Relaxed crystal structures

U3O8 (Cmmm), relaxed in r2SCAN+U:
{"group": "Cmmm", "cell": {"a": 7.111, "b": 11.467, "c": 4.144}, "sites": [["U", "2a", 0, 0, 0], ["U", "4i", 0, 0.319, 0], ["O", "2b", 0.5, 0, 0], ["O", "2d", 0, 0, 0.5], ["O", "4j", 0, 0.3144, 0.5], ["O", "8p", 0.1814, 0.143, 0]]}

UO3 (P6/mmm), relaxed in r2SCAN+U:
{"group": "P6/mmm", "cell": {"a": 3.899, "c": 4.121}, "sites": [["U", "1a", 0, 0, 0], ["O", "1b", 0, 0, 0.5], ["O", "2c", "1/3", "2/3", 0]]}

U16O31 (I-43m), relaxed in r2SCAN+U:
{"group": "I-43m", "cell": {"a": 10.972}, "sites": [["U", "8c", 0.1283, 0.1283, 0.1283], ["U", "24g", 0.3755, 0.3755, 0.1262], ["O", "6b", 0, 0.5, 0.5], ["O", "12e", 0.236, 0, 0], ["O", "12d", 0.25, 0.5, 0], ["O", "24g", 0.2505, 0.2505, 0.0033], ["O", "8c", 0.2537, 0.2537, 0.2537]]}

U3O8 (C2/m), relaxed in r2SCAN+U:
{"group": "C2/m", "cell": {"a": 7.16, "b": 8.023, "c": 5.329, "beta": 92.9}, "sites": [["U", "2a", 0, 0, 0], ["U", "4f", 0.25, 0.25, 0.5], ["O", "4i", 0.219, 0, 0.8292], ["O", "4i", 0.237, 0, 0.3402], ["O", "8j", 0.0124, 0.2437, 0.2585]]}

Gd2U14O31 (Fmm2), relaxed in r2SCAN+U:
{"group": "Fmm2", "cell": {"a": 15.587, "b": 15.436, "c": 10.943}, "sites": [["Gd", "8d", 0.1358, 0, 0.13], ["U", "8c", 0, 0.1339, 0.8631], ["U", "8d", 0.3751, 0, 0.1192], ["U", "8c", 0, 0.3785, 0.8664], ["U", "16e", 0.2507, 0.125, 0.3711], ["U", "16e", 0.1252, 0.2524, 0.6187], ["O", "4a", 0, 0, 0.5017], ["O", "8b", 0.25, 0.25, 0.0067], ["O", "4a", 0, 0, 0.2356], ["O", "4a", 0, 0, 0.7766], ["O", "16e", 0.1165, 0.1212, 0.9948], ["O", "16e", 0.3744, 0.1241, -0.0036], ["O", "8b", 0.25, 0.25, 0.2567], ["O", "8d", 0.2525, 0, -0.0119], ["O", "8c", 0, 0.2549, 0.9824], ["O", "16e", 0.1313, 0.1234, 0.2509], ["O", "16e", 0.1216, 0.1307, 0.7411], ["O", "8d", 0.259, 0, 0.2402], ["O", "8c", 0, 0.2594, 0.7337]]}
